Relaxed surfaces of Ta3S4 (P63/m)

Miller indices refer to the conventional cell with roughly a = 9.6 Å, c = 3.3 Å. A slab's termination, or an adsorbate's site, needn't be the most stable one. Unless it was free, the lattice is the bulk crystal's, which may come from another functional.

A (10-10) slab with OH added as an adsorbate (1 H, 1 O, 32 S and 24 Ta atoms), relaxed in RPBE with the first 28 atoms held:
58
Lattice="6.7246 0 0 0 9.7415 0 0 0 30.2939" pbc="T T F"
S 2.522 1.948 6.286
S 5.884 1.948 6.286
S 0.841 4.897 6.5
S 4.203 4.897 6.5
S 0.841 8.477 6.689
S 4.203 8.477 6.689
Ta 2.522 6.699 7.13
Ta 5.884 6.699 7.13
Ta 0.841 1.206 7.947
Ta 4.203 1.206 7.947
Ta 2.522 3.633 8.093
Ta 5.884 3.633 8.093
Ta 0.841 7.747 9.14
Ta 4.203 7.747 9.14
S 2.522 5.928 9.449
S 5.884 5.928 9.449
S 2.522 9.706 9.426
S 5.884 9.706 9.426
S 0.841 2.885 9.805
S 4.203 2.885 9.805
Ta 0.841 0.685 11.284
Ta 4.203 0.685 11.284
S 0.841 7.956 11.709
S 4.203 7.956 11.709
S 2.522 1.786 12.732
S 5.884 1.786 12.732
Ta 2.522 9.056 13.157
Ta 5.884 9.056 13.157
S 2.521 6.861 14.634
S 5.885 6.861 14.633
S 4.203 0.008 15.028
S 0.841 9.74 15.035
S 0.841 3.777 15.143
S 4.203 3.761 15.167
Ta 2.512 1.963 15.377
Ta 5.894 1.963 15.377
Ta 0.84 6.143 16.305
Ta 4.204 6.147 16.303
Ta 2.537 8.468 16.552
Ta 5.87 8.468 16.551
Ta 0.84 2.915 17.485
Ta 4.204 2.901 17.521
S 2.522 1.102 17.729
S 5.884 1.101 17.729
S 2.54 4.869 17.85
S 5.866 4.869 17.85
S 4.204 7.739 18.234
S 0.84 7.751 18.222
Ta 0.839 5.548 19.689
Ta 4.207 5.608 19.807
S 0.842 2.992 20.122
S 4.203 3.122 20.26
S 2.496 6.649 21.251
S 5.912 6.647 21.257
Ta 2.38 4.27 21.513
Ta 6.027 4.267 21.513
O 0.842 4.301 23.08
H 0.841 5.045 23.705

A (10-10) slab with OH added as an adsorbate (1 H, 1 O, 32 S and 24 Ta atoms), relaxed in RPBE with the first 28 atoms held:
58
Lattice="6.7246 0 0 0 9.7415 0 0 0 30.2939" pbc="T T F"
S 2.522 1.948 6.286
S 5.884 1.948 6.286
S 0.841 4.897 6.5
S 4.203 4.897 6.5
S 0.841 8.477 6.689
S 4.203 8.477 6.689
Ta 2.522 6.699 7.13
Ta 5.884 6.699 7.13
Ta 0.841 1.206 7.947
Ta 4.203 1.206 7.947
Ta 2.522 3.633 8.093
Ta 5.884 3.633 8.093
Ta 0.841 7.747 9.14
Ta 4.203 7.747 9.14
S 2.522 5.928 9.449
S 5.884 5.928 9.449
S 2.522 9.706 9.426
S 5.884 9.706 9.426
S 0.841 2.885 9.805
S 4.203 2.885 9.805
Ta 0.841 0.685 11.284
Ta 4.203 0.685 11.284
S 0.841 7.956 11.709
S 4.203 7.956 11.709
S 2.522 1.786 12.732
S 5.884 1.786 12.732
Ta 2.522 9.056 13.157
Ta 5.884 9.056 13.157
S 5.884 6.863 14.62
S 2.522 6.857 14.653
S 0.852 0.006 15.03
S 4.192 0.006 15.03
S 0.837 3.774 15.155
S 4.207 3.773 15.155
Ta 2.521 1.975 15.38
Ta 5.885 1.96 15.374
Ta 0.818 6.15 16.308
Ta 4.225 6.15 16.308
Ta 5.885 8.479 16.534
Ta 2.521 8.466 16.567
Ta 0.808 2.909 17.504
Ta 4.236 2.909 17.503
S 2.522 1.124 17.733
S 5.884 1.085 17.726
S 5.883 4.87 17.833
S 2.523 4.873 17.883
S 0.821 7.756 18.228
S 4.223 7.757 18.227
Ta 0.723 5.593 19.753
Ta 4.321 5.595 19.756
S 0.842 3.066 20.177
S 4.204 3.069 20.175
S 2.521 6.595 21.157
S 5.885 6.693 21.374
Ta 2.522 4.223 21.54
Ta 5.885 4.324 21.476
O 2.483 3.948 23.459
H 2.545 4.534 24.226

A (30-31) slab (40 S and 30 Ta atoms), relaxed in r2SCAN+rVV10:
70
Lattice="9.5833 0 0 4.7917 12.9951 0 0 0 26.4659" pbc="T T F"
S 6.081 11.676 7.42
S 7.618 0.261 8.073
S 4.843 8.784 8.319
S 3.213 4.256 8.642
Ta 13.364 11.125 8.647
Ta 7.56 12.939 8.844
Ta 4.232 6.426 8.967
S 6.574 5.948 9.057
S 4.784 1.402 9.303
Ta 6.518 10.333 9.426
Ta 5.418 3.889 9.486
S 1.065 1.421 9.566
S 11.547 9.883 9.57
Ta 10.897 12.213 9.664
S 7.635 2.884 10.187
S 8.539 11.348 10.376
Ta 8.336 0.555 10.46
S 4.827 11.315 10.724
Ta 2.883 2.474 10.813
Ta 4.121 8.905 10.869
S 2.993 6.753 10.981
S 6.568 8.556 11.189
Ta 5.471 6.361 11.289
Ta 6.739 12.856 11.375
Ta 6.021 1.735 11.692
S 4.766 3.944 11.746
S 10.694 3.958 11.662
S 11.51 12.407 11.97
S 7.657 5.508 12.411
Ta 8.309 3.176 12.544
S 3.725 0.981 12.612
S 9.593 0.96 12.681
Ta 2.833 5.075 13.006
S 12.597 9.344 13.05
Ta 13.703 11.527 13.112
Ta 5.464 8.992 13.354
S 6.57 11.175 13.416
Ta 1.959 2.449 13.46
S 4.782 6.564 13.785
Ta 6.066 4.348 13.922
S 10.65 6.543 13.854
S 6.718 2.016 14.055
S 7.656 8.112 14.496
S 9.609 3.58 14.72
S 3.681 3.566 14.804
Ta 8.354 5.789 14.773
Ta 2.845 7.663 15.091
Ta 8.904 1.163 15.177
S 12.599 11.963 15.277
S 1.799 0.77 15.485
Ta 5.462 11.614 15.597
Ta 1.909 5.05 15.653
S 4.757 9.204 15.742
Ta 6.039 6.969 16.006
S 10.628 9.171 16.09
S 6.74 4.64 16.279
Ta 8.27 8.306 16.802
S 3.727 6.102 16.9
S 7.62 10.636 16.896
Ta 8.957 3.635 16.98
Ta 12.648 10.186 17.04
S 9.591 6.122 17.162
S 7.801 1.576 17.409
Ta 0.56 1.098 17.499
Ta 11.606 7.58 17.622
S 1.578 3.268 17.824
Ta 5.802 9.394 17.819
S 4.74 11.735 18.146
S 6.757 7.263 18.393
S 3.502 8.843 19.045

A (10-10) slab (16 S and 12 Ta atoms), relaxed in r2SCAN+rVV10 with the first 10 atoms held:
28
Lattice="3.3332 0 0 0 9.5833 0 0 0 30.0596" pbc="T T F"
Ta 0.833 6.055 12.39
Ta 2.5 8.32 12.644
Ta 0.833 2.852 13.561
S 2.5 1.07 13.808
S 2.5 4.792 13.9
S 0.833 7.643 14.31
Ta 0.833 5.468 15.749
S 0.833 3.011 16.164
S 2.5 6.572 17.169
Ta 2.5 4.115 17.584
Ta 0.833 0.576 7.536
S 0.833 7.807 7.752
S 2.5 1.82 8.822
Ta 2.5 8.897 9.216
S 2.5 6.745 10.721
S 0.833 0.004 11.125
S 0.833 3.718 11.225
Ta 2.5 1.935 11.473
S 2.5 2.033 19.132
S 0.833 4.879 19.437
S 0.833 8.621 19.395
Ta 2.5 6.824 19.717
Ta 0.833 1.29 20.804
Ta 2.5 3.692 20.947
Ta 0.833 7.842 21.701
S 2.5 6.088 22.146
S 2.5 0.029 22.35
S 0.833 2.957 22.593

A (10-11) slab (32 S and 24 Ta atoms), relaxed in r2SCAN+rVV10:
56
Lattice="9.5833 0 0 4.7917 8.9437 0 0 0 26.7568" pbc="T T F"
S 6.067 6.286 7.377
S 9.642 6.736 7.418
S 3.219 0.54 7.997
S 2.149 3.944 8.347
Ta 3.893 5.539 8.272
Ta 10.253 8.818 8.599
Ta 6.551 4.383 8.748
S 12.485 7.661 8.693
S 6.518 1.961 9.053
Ta 7.757 6.988 9.083
Ta 4.101 2.453 9.183
Ta 10.845 5.986 9.531
S 8.59 4.825 9.921
S 4.77 4.622 10.183
S 5.901 7.8 10.516
S 9.574 7.834 10.603
Ta 13.147 6.735 10.929
S 3.011 1.716 11.244
Ta 5.461 1.223 11.299
Ta 6.742 5.614 11.398
S 11.549 4.995 11.717
S 12.442 8.876 11.892
Ta 7.648 8.212 12.167
S 6.557 3.186 12.345
Ta 4.093 3.632 12.302
Ta 10.839 7.124 12.654
S 4.806 5.989 13.127
S 8.48 6.059 13.097
S 4.778 0.222 13.63
S 1.103 0.152 13.66
Ta 13.12 8.031 14.102
S 3.026 3.025 14.412
Ta 5.49 2.579 14.455
Ta 6.727 6.943 14.59
S 11.516 6.279 14.864
S 7.618 1.216 15.04
Ta 2.841 0.597 15.359
S 6.573 4.495 15.513
Ta 4.122 4.988 15.458
Ta 10.811 8.42 15.828
S 4.801 7.321 16.153
S 8.474 7.355 16.241
S 4.813 1.59 16.574
S 0.993 1.386 16.836
Ta 8.322 0.225 17.226
Ta 5.483 3.758 17.573
S 3.065 4.251 17.704
Ta 6.618 8.167 17.674
Ta 3.033 1.828 18.009
S 11.473 7.494 18.064
Ta 4.122 6.337 18.158
S 7.435 2.267 18.41
Ta 5.691 0.672 18.485
S 6.365 5.671 18.76
S 4.733 8.419 19.339
S 8.308 8.869 19.38

A (12-31) slab (40 S and 30 Ta atoms), relaxed in r2SCAN+rVV10:
70
Lattice="10.1464 0 0 -2.3357 11.4379 0 0 0 27.8645" pbc="T T F"
S 5.302 9.111 7.753
S 5.2 0.007 8.091
S -1.131 9.502 8.126
Ta 0.962 10.232 9.029
S 8.314 3.336 9.134
S 7.444 6.798 9.094
Ta 6.71 1.342 9.471
S 4.79 2.896 9.485
Ta 3.823 9.643 9.46
Ta 6.797 9.246 9.623
S 9.075 0.251 9.742
Ta 6.434 4.612 9.667
Ta -0.509 7.902 9.811
S 1.883 8.254 10.141
S 2.37 0.473 10.452
S 5.224 8.343 11.225
S -0.451 5.884 11.339
Ta 4.622 0.901 11.371
S -1.624 9.06 11.524
Ta 5.185 10.801 11.497
Ta 8.121 4.021 11.617
Ta 7.391 6.767 11.73
Ta 0.828 9.89 11.755
Ta 0.171 0.095 11.872
S 6.953 1.777 11.87
S 5.795 4.954 11.927
S 0.026 2.511 12.011
S 3.478 2.572 12.776
S 3.007 10.442 12.78
S 6.53 10.509 13.588
Ta 5.703 3.022 13.663
S 0.695 8.052 13.686
S -0.378 11.191 13.678
Ta 8.738 1.501 13.772
Ta -0.901 6.199 13.752
Ta 1.262 2.225 14.092
Ta -1.58 8.965 14.113
Ta 4.298 0.704 14.201
S 8.043 3.973 14.187
S 6.97 7.112 14.179
S 1.135 4.656 14.276
S 6.522 1.154 15.089
S 4.658 4.722 15.085
S -0.172 1.215 15.853
S 1.87 10.21 15.937
S 3.047 1.95 15.995
Ta -0.317 3.631 15.992
Ta 6.837 5.274 16.109
Ta 0.274 8.397 16.135
Ta -0.456 11.144 16.248
S -0.858 6.104 16.34
Ta 2.48 4.364 16.367
Ta 5.379 2.825 16.493
S 8.116 9.28 16.525
S 2.441 6.821 16.64
S 7.631 3.253 17.412
S 5.782 6.91 17.723
S 0.926 3.476 18.123
Ta 8.174 7.262 18.054
Ta 0.868 5.918 18.242
Ta 1.231 10.552 18.198
S 5.211 0.83 18.38
Ta 3.291 2.384 18.393
Ta 3.842 5.522 18.404
S 1.686 0.391 18.73
Ta 6.703 4.932 18.836
S 0.221 8.366 18.77
S 8.796 5.663 19.738
S 4.801 3.719 19.773
S 2.363 6.053 20.112

A (21-31) slab (40 S and 30 Ta atoms), relaxed in r2SCAN+rVV10:
70
Lattice="10.1464 0 0 2.3357 11.4379 0 0 0 26.3992" pbc="T T F"
Ta 4.633 10.722 7.71
S 1.739 3.178 7.837
S 2.378 11.271 7.893
S 6.871 0.327 7.998
S 2.048 7.955 8.259
Ta 2.027 5.469 8.593
Ta 10.51 9.853 8.613
S 3.846 0.792 8.659
S 5.553 8.908 8.862
S 8.93 8.111 9.057
Ta 7.744 10.213 9.147
Ta 3.723 3.275 9.181
S 4.352 5.578 9.18
Ta 1.399 1.067 9.627
Ta 3.268 9.701 9.723
S 9.328 1.926 10.272
S 5.916 2.632 10.321
S 10.51 5.19 10.284
Ta 7.114 0.482 10.493
Ta 11.018 7.54 10.635
S 11.176 10.098 10.84
Ta 2.745 5.372 11.113
S 2.579 2.767 11.17
Ta 4.336 0.961 11.291
S 3.197 7.766 11.483
S 7.854 10.282 11.518
S 4.447 11.032 11.482
Ta 10.366 3.283 12.058
Ta 10.059 0.477 12.157
S 8.134 4.11 12.541
S 9.428 7.375 12.507
S 4.782 4.861 12.639
Ta 5.943 2.734 12.792
S 7.674 0.843 13.01
Ta 9.915 9.719 13.025
S 1.524 5.05 13.39
Ta 1.618 7.612 13.374
Ta 3.254 3.159 13.608
S 4.415 1.031 13.76
S 1.063 1.782 13.859
S 2.105 9.956 13.892
Ta 9.285 5.415 14.242
Ta 8.978 2.61 14.342
S 7.086 6.298 14.917
S 3.679 7.048 14.881
S 8.335 9.564 14.916
Ta 4.861 4.931 15.108
S 6.618 3.125 15.229
Ta 6.452 0.521 15.286
S 10.503 7.233 15.56
Ta 10.661 9.79 15.764
Ta 2.083 5.411 15.907
S 8.833 0.702 16.115
S 3.282 3.261 16.078
S 10.016 3.966 16.127
Ta 8.265 7.63 16.677
Ta 7.798 4.826 16.772
S 4.845 0.314 17.219
Ta 5.474 2.618 17.218
Ta 3.789 7.118 17.252
S 2.603 9.22 17.342
S 5.98 8.422 17.537
S 5.352 5.101 17.74
Ta 7.17 0.423 17.806
Ta 11.169 7.478 17.786
S 9.485 9.375 18.14
S 2.327 5.566 18.401
S 9.155 6.06 18.506
S 7.459 2.715 18.562
Ta 6.9 6.608 18.689

A (20-21) slab (32 S and 24 Ta atoms), relaxed in r2SCAN+rVV10 with the first 19 atoms held:
56
Lattice="9.5833 0 0 4.7917 10.6452 0 0 0 25.7883" pbc="T T F"
Ta 13.112 10.118 10.954
S 7.643 1.816 11.21
Ta 2.852 1.232 11.679
Ta 6.731 9.205 11.687
S 11.524 8.621 12.156
Ta 6.055 0.319 12.412
S 3.011 5.348 12.647
S 4.792 2.54 12.766
S 10.654 2.468 12.824
Ta 5.468 5.025 12.907
Ta 4.115 7.499 13.058
S 8.513 10.057 13.141
S 4.792 9.984 13.199
S 6.572 7.176 13.317
Ta 8.32 1.56 13.552
S 7.643 3.903 13.808
Ta 1.94 0.647 14.286
Ta 2.852 3.319 14.277
S 6.732 0.063 14.755
S 3.224 1.38 7.313
S 9.616 9.125 7.533
S 5.945 8.857 7.604
S 4.804 5.888 7.861
S 6.54 2.99 7.971
Ta 5.433 0.848 8.062
Ta 4.199 3.476 8.05
Ta 3.692 8.081 8.607
S 12.456 10.348 8.561
Ta 7.675 9.803 9.039
Ta 6.524 7.217 9.232
S 11.54 6.641 9.345
Ta 10.809 8.949 9.787
S 2.988 3.297 10.089
S 1.078 0.384 10.223
S 4.753 0.412 10.254
Ta 5.46 2.858 10.257
Ta 4.07 5.449 10.389
S 8.473 7.959 10.476
S 6.52 5.064 10.644
S 4.785 7.878 10.679
Ta 6.035 2.446 15.035
S 4.762 4.676 15.173
S 12.65 7.49 15.374
Ta 13.769 9.615 15.416
Ta 5.484 7.041 15.522
S 10.571 4.555 15.559
S 3.739 1.428 15.74
S 9.601 1.377 16
Ta 8.277 3.54 16.09
S 6.416 9.194 16.129
Ta 3.069 5.338 16.58
Ta 2.014 2.717 16.737
S 7.484 5.804 16.733
Ta 5.679 4.341 17.238
S 6.772 2.179 17.427
S 3.502 3.768 18.412

A (11-20) slab (24 S and 18 Ta atoms), relaxed in r2SCAN+rVV10 with the first 20 atoms held:
42
Lattice="3.3332 0 0 0 16.5988 0 0 0 29.9852" pbc="T T F"
Ta 2.5 3.105 12.083
S 2.5 10.656 12.081
S 2.5 0.503 12.242
Ta 0.833 12.322 12.759
S 2.5 5.44 12.952
Ta 0.833 15.682 13.346
S 0.833 2.766 14.022
S 2.5 13.832 14.022
Ta 2.5 0.917 14.698
S 0.833 11.158 15.093
Ta 2.5 4.277 15.286
S 0.833 16.096 15.803
S 0.833 5.943 15.963
Ta 0.833 13.493 15.962
S 2.5 2.356 16.873
Ta 2.5 11.405 16.874
S 2.5 8.802 17.033
Ta 0.833 4.023 17.55
S 2.5 13.74 17.744
Ta 0.833 7.382 18.138
S 2.5 8.648 7.475
Ta 0.833 7.363 8.716
S 2.5 5.545 9.115
S 0.833 11.232 9.093
Ta 2.5 9.384 9.862
S 0.833 2.953 10.298
Ta 2.5 12.495 10.534
S 0.833 7.922 11.047
Ta 0.833 5.264 11.109
S 0.833 14.216 11.081
S 2.5 5.524 18.815
S 0.833 11.07 18.824
Ta 2.5 9.22 19.49
S 0.833 2.789 19.889
Ta 2.5 12.634 20.125
S 0.833 7.783 20.591
Ta 0.833 5.153 20.806
S 0.833 14.315 20.845
Ta 2.5 3.211 21.624
S 2.5 10.662 21.721
Ta 0.833 12.385 22.21
S 2.5 5.354 22.619
